Relaxed crystal structures

FeBe4Ga (F-43m), relaxed in r2SCAN:
{"group": "F-43m", "cell": {"a": 6.025}, "sites": [["Fe", "4a", 0, 0, 0], ["Be", "16e", 0.6265, 0.6265, 0.6265], ["Ga", "4c", 0.25, 0.25, 0.25]]}

MnFeBe4 (F-43m), relaxed in r2SCAN:
{"group": "F-43m", "cell": {"a": 5.938}, "sites": [["Fe", "4a", 0, 0, 0], ["Be", "16e", 0.6254, 0.6254, 0.6254], ["Mn", "4c", 0.25, 0.25, 0.25]]}

FeCuBe4 (F-43m), relaxed in r2SCAN:
{"group": "F-43m", "cell": {"a": 5.985}, "sites": [["Fe", "4a", 0, 0, 0], ["Be", "16e", 0.6251, 0.6251, 0.6251], ["Cu", "4c", 0.25, 0.25, 0.25]]}

ScHfFe4 (F-43m), relaxed in PBE:
{"group": "F-43m", "cell": {"a": 6.976}, "sites": [["Hf", "4a", 0, 0, 0], ["Fe", "16e", 0.625, 0.625, 0.625], ["Sc", "4c", 0.25, 0.25, 0.25]]}

ScTiFe4 (F-43m), relaxed in r2SCAN:
{"group": "F-43m", "cell": {"a": 6.946}, "sites": [["Ti", "4a", 0, 0, 0], ["Fe", "16e", 0.6249, 0.6249, 0.6249], ["Sc", "4c", 0.25, 0.25, 0.25]]}

TiNbFe4 (F-43m), relaxed in r2SCAN:
{"group": "F-43m", "cell": {"a": 6.853}, "sites": [["Ti", "4a", 0, 0, 0], ["Fe", "16e", 0.6252, 0.6252, 0.6252], ["Nb", "4c", 0.25, 0.25, 0.25]]}

ScTaFe4 (F-43m), relaxed in PBE:
{"group": "F-43m", "cell": {"a": 6.887}, "sites": [["Ta", "4a", 0, 0, 0], ["Fe", "16e", 0.6252, 0.6252, 0.6252], ["Sc", "4c", 0.25, 0.25, 0.25]]}

HfTiFe4 (F-43m), relaxed in r2SCAN:
{"group": "F-43m", "cell": {"a": 6.933}, "sites": [["Hf", "4a", 0, 0, 0], ["Fe", "16e", 0.6248, 0.6248, 0.6248], ["Ti", "4c", 0.25, 0.25, 0.25]]}
